Relaxed structures: amorphous Zr67W33

A learned potential made each cell by melting and quenching, and DFT then relaxed it at 0 K.

A cell of the glass, with its volume free (33 W and 67 Zr atoms), relaxed in r2SCAN:
100
Lattice="12.7551 0 0 0 12.7551 0 0 0 12.7551" pbc="T T T"
Zr 11.799 0.761 0.124
W 6.877 6.694 0.249
W 1.635 2.212 0.409
W 4.189 3.165 0.599
Zr 11.525 8.734 0.759
W 6.758 3.848 0.859
W 1.666 12.253 0.853
Zr 9.82 5.846 1.093
Zr 12.255 3.782 1.169
Zr 2.012 9.407 1.18
W 5.963 1.116 1.336
W 4.438 11.193 1.447
Zr 9.389 3.045 1.473
W 4.811 5.557 1.518
W 0.198 6.621 1.524
Zr 8.372 8.376 1.927
W 5.421 8.383 1.952
W 12.197 11.205 1.965
Zr 7.174 11.281 2.078
Zr 9.86 0.133 2.447
Zr 3.42 1.131 2.569
Zr 2.855 6.977 2.643
Zr 2.13 3.93 2.717
Zr 0.224 1.146 3.136
Zr 7.595 5.428 3.104
W 9.858 10.285 3.057
W 2.046 11.634 3.387
Zr 5.225 3.386 3.496
Zr 7.671 1.81 3.615
Zr 0.634 9.147 3.594
W 3.898 9.724 3.631
Zr 10.669 4.338 3.732
Zr 10.722 7.734 3.764
Zr 0.46 6.061 4.282
Zr 6.961 9.39 4.546
Zr 5.261 6.801 4.569
Zr 5.317 12.132 4.552
Zr 11.615 11.35 4.936
W 8.431 11.899 4.881
Zr 10.388 1.438 5.19
Zr 3.116 4.624 5.463
Zr 8.321 6.727 5.544
Zr 3.232 1.529 5.598
Zr 2.724 7.854 5.6
Zr 0.059 3.349 5.658
Zr 2.115 11.043 5.998
W 0.447 0.604 6.127
W 12.523 8.511 6.081
Zr 6.28 4.543 6.163
Zr 9.145 3.802 6.283
Zr 11.002 6.071 6.269
Zr 6.957 1.291 6.454
Zr 9.654 9.368 6.523
W 4.576 9.752 6.779
W 7.067 11.026 7.033
W 1.029 5.843 7.115
Zr 6.558 8.005 7.358
W 4.73 12.401 7.426
Zr 9.594 12.402 7.533
W 1.651 3.346 7.882
Zr 4.132 5.981 7.912
W 2.221 0.787 8.056
Zr 1.619 8.553 8.101
Zr 12.326 11.065 8.126
Zr 4.775 2.666 8.183
Zr 11.914 1.673 8.413
Zr 8.945 6.237 8.577
Zr 11.614 4.472 8.725
Zr 8.563 2.719 8.818
Zr 11.741 7.58 8.781
W 6.594 4.788 8.9
Zr 2.609 10.963 8.946
W 4 8.42 9.315
Zr 7.2 0.1 9.405
W 5.557 10.422 9.464
Zr 8.401 10.031 9.624
Zr 1.697 5.865 9.777
W 4.282 0.259 9.944
Zr 6.471 7.446 10.203
Zr 10.572 12.414 10.358
Zr 2.974 2.968 10.52
W 11.124 9.666 10.468
Zr 1.283 0.389 10.744
W 0.327 3.306 11.014
Zr 6.054 2.301 11.137
Zr 10.445 2.904 11.191
Zr 8.174 4.814 11.227
Zr 4.957 5.124 11.219
Zr 1.1 8.369 11.251
Zr 11.821 5.892 11.551
Zr 9.209 7.812 11.567
Zr 3.418 10.689 11.618
W 0.038 10.889 11.938
W 6.154 11.913 11.903
Zr 4.069 7.77 12.255
W 6.603 9.412 12.434
W 3.821 0.699 12.455
Zr 8.332 0.947 12.548
Zr 2.068 5.225 12.665
Zr 9.447 10.786 12.705

A cell of the glass, with its volume free (33 W and 67 Zr atoms), relaxed in r2SCAN:
100
Lattice="12.7626 0 0 0 12.7626 0 0 0 12.7626" pbc="T T T"
W 12.025 6.096 0.294
Zr 0.965 10.659 0.325
Zr 9.826 4.702 0.402
Zr 3.495 12.454 0.444
Zr 5.978 1.432 0.5
Zr 6.51 4.573 0.716
Zr 6.702 7.656 0.866
Zr 0.469 1 1.042
Zr 1.696 7.318 1.134
W 8.765 0.169 1.369
W 11.72 8.785 1.445
W 10.784 2.035 1.532
Zr 6.415 11.214 1.462
Zr 9.029 9.761 1.578
Zr 0.561 3.927 1.996
W 8.271 2.986 2.16
Zr 3.567 4.725 2.275
W 4.514 7.131 2.4
Zr 3.964 9.766 2.546
Zr 11.311 11.679 2.514
W 2.774 1.822 2.618
Zr 9.055 6.381 2.736
Zr 1.723 11.839 2.927
W 4.543 12.738 3.106
Zr 5.418 2.951 3.209
Zr 12.072 6.502 3.152
W 0.681 9.117 3.284
W 6.463 5.732 3.364
W 7.065 0.813 3.462
W 10.681 3.822 3.518
Zr 7.147 8.807 3.62
W 9.705 1.247 3.898
W 8.576 11.419 3.869
Zr 12.687 1.497 4.12
Zr 2.353 6.539 4.275
Zr 10.446 8.977 4.403
W 2.517 3.291 4.808
Zr 8.088 3.654 4.961
W 0.122 4.494 5.135
Zr 2.817 9.705 5.069
W 0.101 10.853 5.055
Zr 5.776 11.331 5.186
Zr 5.27 7.939 5.397
Zr 2.756 0.32 5.501
Zr 4.883 4.99 5.549
W 10.536 5.65 5.458
W 10.507 12.046 5.486
Zr 5.529 1.637 5.759
Zr 7.884 6.7 5.756
Zr 0.186 7.679 5.89
Zr 8.088 0.525 6.403
Zr 10.707 2.549 6.449
Zr 8.398 9.998 6.455
W 1.007 2.58 6.833
W 3.124 7.723 7.001
Zr 12.675 12.748 6.966
W 11.397 10.035 7.186
Zr 2.165 5.281 7.347
W 10.316 7.571 7.404
Zr 1.634 10.182 7.587
Zr 3.915 2.802 7.671
W 9.21 5.258 7.781
W 5.236 12.581 7.93
Zr 6.92 3.639 7.97
Zr 4.92 9.745 7.965
Zr 12.093 4.768 8.136
Zr 5.32 6.257 8.407
Zr 2.395 0.27 8.478
Zr 0.063 7.792 8.724
Zr 7.75 7.882 8.653
Zr 10.104 12.516 8.653
Zr 7.622 10.986 8.985
W 12.259 1.714 9.11
Zr 7.247 1.096 9.528
Zr 9.704 3.176 9.456
W 10.198 9.301 9.509
W 1.714 3.053 9.558
Zr 12.614 11.192 9.729
Zr 2.939 7.717 9.846
W 3.743 4.497 9.964
Zr 10.653 6.343 10.305
Zr 4.233 1.426 10.426
W 5.491 8.461 10.388
Zr 2.789 10.689 10.384
W 5.968 3.487 10.79
Zr 7.595 5.716 10.767
Zr 1.236 5.594 11.008
Zr 5.615 11.454 11.029
Zr 1.271 0.672 11.187
Zr 0.145 8.475 11.457
Zr 7.9 9.233 11.483
Zr 12.156 3.342 11.552
Zr 10.822 0.672 11.671
W 8.265 12.082 11.685
Zr 4.482 6.175 12.045
Zr 8.432 2.382 12.054
Zr 10.767 10.603 12.081
Zr 2.984 3.129 12.521
Zr 3.907 9.141 12.519
W 10.027 7.693 12.555

A cell of the glass, with its volume free (33 W and 67 Zr atoms), relaxed in r2SCAN:
100
Lattice="12.78 0 0 0 12.78 0 0 0 12.78" pbc="T T T"
Zr 5.333 11.899 0.145
Zr 7.985 6.753 0.228
Zr 1.014 5.769 0.345
W 0.634 11.853 0.298
W 4.818 2.816 0.47
Zr 8.474 12.465 0.717
W 2.304 3.363 0.782
W 2.569 10.302 0.92
Zr 10.025 8.629 1.059
Zr 12.011 3.625 1.153
Zr 4.022 5.696 1.23
Zr 3.068 0.693 1.349
W 9.3 2.494 1.523
Zr 6.836 4.139 1.519
Zr 4.761 8.707 1.454
Zr 11.739 0.656 1.914
W 1.788 7.889 2.159
Zr 7.205 10.185 2.159
Zr 9.65 5.456 2.257
W 12.084 6.973 2.335
Zr 6.142 1.002 2.472
Zr 12.45 10.116 2.742
W 4.392 11.323 2.81
Zr 6.95 7.145 3.241
Zr 4.274 3.45 3.336
Zr 1.43 5.181 3.345
Zr 9.547 11.331 3.319
W 1.766 12.044 3.412
Zr 1.262 2.161 3.467
Zr 8.752 1.567 3.868
W 2.697 9.49 3.929
Zr 11.338 3.41 4.004
Zr 3.986 6.863 4.026
Zr 9.872 8.257 3.99
W 3.789 0.794 4.443
W 5.672 9.581 4.36
Zr 7.592 4.418 4.454
Zr 11.787 0.247 4.642
W 6.271 12.142 4.737
Zr 0.144 7.928 5.031
Zr 10.153 5.65 5.524
W 8.168 9.895 5.476
W 0.722 10.843 5.517
W 10.858 10.389 5.613
Zr 6.172 2.103 5.764
W 3.587 11.176 5.768
W 0.16 5.12 5.884
Zr 2.693 3.166 6.019
W 1.638 0.545 6.073
W 2.392 6.226 6.239
Zr 5.049 5.177 6.317
Zr 9.04 12.659 6.25
Zr 7.404 7.344 6.38
Zr 9.468 2.772 6.623
Zr 4.679 8.342 6.565
Zr 12.383 2.557 6.868
W 2.089 9.057 7.048
Zr 10.141 8.015 7.218
Zr 6.361 11.138 7.189
W 11.926 12.447 7.388
Zr 7.801 4.663 7.676
Zr 4.074 0.471 7.793
W 12.299 9.808 7.796
Zr 0.278 7.129 8.072
W 1.651 11.571 8.142
Zr 1.848 4.517 8.453
Zr 7.329 1.297 8.576
Zr 11.083 5.105 8.607
Zr 9.434 10.731 8.56
Zr 4.903 3.35 8.7
W 3.936 10.302 8.652
W 10.495 1.097 8.915
W 5.869 6.088 8.909
Zr 1.245 1.456 9.1
Zr 3.394 7.306 9.134
Zr 6.519 8.871 9.128
Zr 9.228 3.228 9.894
Zr 8.496 6.686 9.971
Zr 1.42 9.429 10.114
Zr 5.891 11.921 10.128
Zr 11.01 8.599 10.249
Zr 12.204 11.801 10.175
W 8.892 12.529 10.524
W 0.854 6.608 10.598
Zr 0.011 3.696 10.9
Zr 3.833 1.821 11.021
Zr 2.695 12.002 10.995
Zr 6.476 4.334 11.106
Zr 3.234 4.805 11.147
W 4.372 9.657 11.257
Zr 5.541 7.089 11.583
Zr 7.694 9.731 11.749
Zr 10.793 1.414 11.909
Zr 7.314 1.711 11.929
Zr 11.029 6.138 12.053
W 2.824 7.73 12.182
W 0.889 1.494 12.335
W 9.204 4.109 12.467
Zr 10.718 11.03 12.536
Zr 0.107 8.764 12.728

A cell of the glass, with its volume free (33 W and 67 Zr atoms), relaxed in r2SCAN:
100
Lattice="12.7711 0 0 0 12.7711 0 0 0 12.7711" pbc="T T T"
Zr 5.646 6.357 0.08
Zr 1.846 1.637 0.164
Zr 4.358 9.047 0.534
Zr 7.001 2.361 0.681
Zr 1.357 9.363 0.743
Zr 6.325 11.436 0.833
W 10.363 5.196 0.944
Zr 9.944 12.703 0.871
W 7.202 8.46 1.429
Zr 0.222 12.344 1.385
W 11.297 10.05 1.644
Zr 2.809 6.472 1.746
Zr 4.501 1.473 1.958
W 9.77 7.795 1.996
Zr 3.308 11.394 2.071
Zr 2.268 3.636 2.339
Zr 7.753 5.441 2.308
Zr 12.588 7.232 2.345
W 5.054 4.418 2.463
W 7.568 0.522 2.591
Zr 12.264 2.572 2.596
Zr 9.361 2.689 2.919
W 5.326 7.058 2.891
Zr 8.55 10.62 2.946
W 5.664 9.807 3.237
W 3.087 8.752 3.334
W 10.445 5.257 3.518
Zr 0.624 10.409 3.606
Zr 2.106 0.764 3.66
Zr 10.935 12.447 3.733
W 6.643 2.573 3.817
W 0.336 5.091 3.886
W 10.641 9.149 4.122
Zr 7.935 7.923 4.3
Zr 5.376 12.619 4.431
W 4.124 2.815 4.593
Zr 3.1 5.707 4.764
W 1.163 7.847 4.784
W 1.545 3.105 5.189
Zr 6.074 5.096 5.247
Zr 8.417 0.441 5.259
Zr 11.452 6.847 5.548
Zr 4.903 8.119 5.461
Zr 3.213 10.773 5.533
Zr 11.446 3.264 5.634
Zr 0.244 0.235 5.682
W 8.815 5.753 5.667
Zr 7.029 10.295 5.941
W 9.815 10.843 6.054
Zr 8.651 3.135 6.28
Zr 12.373 9.986 6.293
Zr 3.213 0.821 6.684
Zr 6.016 2.074 6.802
Zr 0.731 5.224 7.115
W 7.274 7.429 7.102
W 9.686 8.48 7.167
Zr 2.403 8.409 7.284
Zr 3.648 3.878 7.416
Zr 10.842 0.602 7.592
W 5.487 12.041 7.568
Zr 0.763 2.138 7.782
W 4.804 6.515 7.764
Zr 10.15 5.599 8.089
W 12.395 7.799 8.118
W 5.362 9.239 8.059
Zr 7.073 4.684 8.171
Zr 8.04 0.1 8.278
Zr 1.048 11.791 8.478
W 3.462 10.92 8.644
W 2.401 6.327 9.011
Zr 8.028 9.938 9.045
Zr 11.026 10.591 8.992
Zr 11.648 3.35 9.48
Zr 8.87 2.697 9.587
Zr 3.133 1.016 9.854
Zr 5.926 1.938 9.929
Zr 7.46 7.02 9.867
W 10.446 8.018 9.879
W 12.673 6.096 10.031
Zr 4.847 4.989 10.136
Zr 1.084 9.03 10.127
Zr 1.838 3.82 10.171
Zr 4.209 8.27 10.308
W 10.295 0.386 10.378
Zr 5.459 11.407 10.485
Zr 0.069 0.882 10.829
W 10.243 5.336 11.012
Zr 7.898 0.092 11.41
W 6.712 9.087 11.616
Zr 2.602 11.532 11.724
Zr 7.706 4.459 11.764
Zr 2.204 6.57 11.836
Zr 12.009 10.827 11.754
W 4.831 0.771 12.161
Zr 10.416 2.583 12.336
Zr 9.2 9.892 12.303
Zr 11.701 7.675 12.367
Zr 4.006 3.616 12.502
W 8.687 7.041 12.451
Zr 0.108 4.548 12.701

A cell of the glass, with its volume free (33 W and 67 Zr atoms), relaxed in r2SCAN:
100
Lattice="12.7774 0 0 0 12.7774 0 0 0 12.7774" pbc="T T T"
Zr 12.544 4.918 0.114
Zr 1.182 12.674 0.166
Zr 7.651 1.671 0.301
Zr 5.034 6.438 0.47
Zr 9.397 6.362 0.465
Zr 2.049 7.234 0.634
Zr 5.93 11.462 0.641
Zr 4.956 3.405 0.897
Zr 11.428 10.878 1.148
W 9.012 9.066 1.274
W 1.41 9.909 1.542
W 10.964 0.801 1.568
Zr 10.099 3.501 1.56
Zr 11.855 7.892 1.629
W 0.287 2.46 1.727
W 3.368 11.571 2.088
Zr 8.633 12.051 2.086
Zr 2.442 4.493 2.219
Zr 3.096 1.519 2.298
W 7.163 7.223 2.305
Zr 4.476 8.939 2.321
Zr 7.288 4.181 2.687
W 7.051 10.088 2.807
Zr 6.06 0.986 2.934
Zr 12.272 4.944 3.222
Zr 0.618 12.604 3.157
W 9.346 6.33 3.34
Zr 1.766 7.462 3.388
W 8.857 1.727 3.46
Zr 4.828 6.136 3.594
W 12.61 9.675 3.83
W 11.435 2.226 3.924
Zr 9.731 9.162 3.858
W 2.434 10.288 4.215
W 1.31 2.751 4.347
Zr 4.318 3.444 4.545
Zr 10.752 12.062 4.455
Zr 5.153 11.035 4.628
W 9.629 4.136 4.732
Zr 11.802 6.932 4.921
Zr 6.683 8.342 4.9
Zr 2.716 0.384 5.22
Zr 7.849 12.569 5.189
W 3.863 8.367 5.332
W 7.185 2.786 5.519
Zr 2.049 5.397 5.543
Zr 7.39 5.566 5.555
W 12.659 1.09 5.931
W 0.583 11.244 5.884
Zr 5.181 1.029 6.032
W 9.569 7.347 6.318
Zr 1.356 8.37 6.292
W 11.384 9.381 6.297
Zr 12.178 4.012 6.382
Zr 9.768 1.793 6.482
Zr 8.593 10.069 6.601
Zr 4.734 6.352 7.051
W 1.907 2.811 7.183
Zr 3.241 10.79 7.213
W 11.297 11.885 7.412
W 5.385 9.008 7.545
Zr 4.642 3.48 7.704
Zr 6.267 11.612 7.702
W 7.53 7.616 7.819
Zr 9.855 4.861 7.868
W 7.07 1.645 7.976
Zr 1.297 0.096 8.129
W 2.183 5.251 8.283
Zr 12.405 6.964 8.276
W 0.459 10.054 8.485
Zr 11.668 1.82 8.666
Zr 7.082 4.537 8.755
Zr 9.033 12.232 8.766
Zr 4.282 0.748 8.974
Zr 2.824 8.317 9.054
Zr 10.43 9.27 9.057
W 7.681 9.585 9.599
Zr 12.701 4.298 9.666
Zr 8.837 2.13 10.104
Zr 5.506 7.094 10.052
Zr 1.906 2.066 10.187
Zr 8.73 6.818 10.182
Zr 5.207 10.397 10.261
W 6.805 0.143 10.437
Zr 2.257 11.363 10.359
Zr 11.898 11.872 10.372
W 5.867 2.451 10.614
Zr 3.983 4.363 10.729
Zr 1.703 6.281 10.818
W 11.514 6.855 11.059
Zr 10.026 4.355 11.202
Zr 0.292 9.21 11.445
Zr 11.769 1.916 11.809
W 10.078 8.995 11.8
Zr 8.837 11.541 11.77
Zr 7.092 4.653 11.965
Zr 4.2 0.811 12.219
Zr 6.96 8.638 12.34
Zr 3.508 9.47 12.275
W 1.966 2.964 12.636

A cell of the glass, with its volume free (33 W and 67 Zr atoms), relaxed in r2SCAN:
100
Lattice="12.7816 0 0 0 12.7816 0 0 0 12.7816" pbc="T T T"
Zr 5.062 1.877 0.211
Zr 11.532 9.129 0.338
Zr 1.407 11.582 0.274
Zr 9.369 1.925 0.395
W 3.73 9.586 0.559
Zr 10.699 4.666 1.031
Zr 6.527 9.903 1.071
W 9.164 10.862 1.23
W 2.474 1.534 1.399
Zr 1.011 4.104 1.37
Zr 2.755 6.784 1.407
Zr 8.942 7.916 1.526
Zr 7.018 3.491 1.643
Zr 5.966 6.777 1.575
Zr 12.185 1.743 1.904
Zr 4.022 4.124 2.21
Zr 12.331 6.809 2.288
Zr 7.178 0.168 2.393
Zr 1.459 9.667 2.501
Zr 3.839 11.977 2.555
W 10.098 12.62 2.886
W 4.268 9.014 3.017
Zr 0.183 12.092 3.144
Zr 9.342 2.728 3.289
Zr 11.017 9.44 3.302
Zr 5.184 1.828 3.67
Zr 9.435 5.909 3.738
W 11.928 4.178 3.767
Zr 1.925 2.164 3.935
W 1.616 5.173 3.871
W 4.142 6.563 4.011
Zr 8.253 10.469 3.978
W 1.779 7.716 4.078
Zr 6.499 4.977 4.241
Zr 6.708 7.991 4.436
Zr 11.541 1.458 4.805
W 8.479 0.231 5.025
Zr 5.763 11.691 5.081
W 3.824 4.103 5.218
Zr 2.445 12.011 5.234
Zr 12.086 6.504 5.528
Zr 0.409 9.437 5.565
Zr 10.944 11.38 5.637
Zr 7.546 2.73 5.85
Zr 3.862 9.188 5.775
Zr 9.646 8.529 6.07
Zr 10.33 4.053 6.2
Zr 0.663 3.791 6.262
Zr 4.241 1.47 6.427
Zr 2.217 6.579 6.541
Zr 5.104 6.438 6.675
Zr 8.002 6.099 6.991
W 8.148 11.07 7.012
Zr 0.576 0.968 7.113
W 6.562 8.963 7.232
Zr 9.878 0.818 7.442
W 3.079 3.621 7.679
W 11.853 8.372 7.766
Zr 1.605 10.943 7.871
Zr 4.912 11.276 7.902
Zr 6.819 0.913 8.099
Zr 5.979 4.04 8.273
W 8.886 3.357 8.504
Zr 0.442 5.449 8.635
W 4.151 8.636 8.619
W 3.037 0.602 8.747
Zr 10.499 5.95 8.743
Zr 10.763 10.835 8.782
W 11.608 3.005 8.966
Zr 1.468 8.281 9.094
Zr 8.677 8.473 9.134
W 6.1 7.027 9.314
Zr 3.428 5.698 9.447
W 1.454 2.848 9.517
W 8.076 11.627 9.564
Zr 0.173 0.142 9.82
W 8.025 5.475 9.974
W 4.354 2.662 10.052
Zr 9.963 0.947 10.35
W 11.517 8.218 10.257
W 5.238 0.106 10.382
Zr 6.099 9.978 10.54
Zr 3.02 10.75 10.491
Zr 7.356 2.542 10.82
W 12.75 10.356 10.855
W 10.101 3.969 10.971
Zr 2.521 1.002 11.532
Zr 12.558 5.67 11.543
Zr 4.384 7.685 11.512
W 9.129 9.894 11.55
Zr 5.605 4.921 11.639
W 9.887 6.854 11.66
Zr 12.452 2.467 11.785
W 7.338 7.62 11.763
Zr 2.713 4.145 11.968
Zr 1.456 8.358 12.067
Zr 7.55 12.445 12.138
W 8.245 5.147 12.706
W 4.583 11.957 12.666
Zr 11.212 12.193 12.7
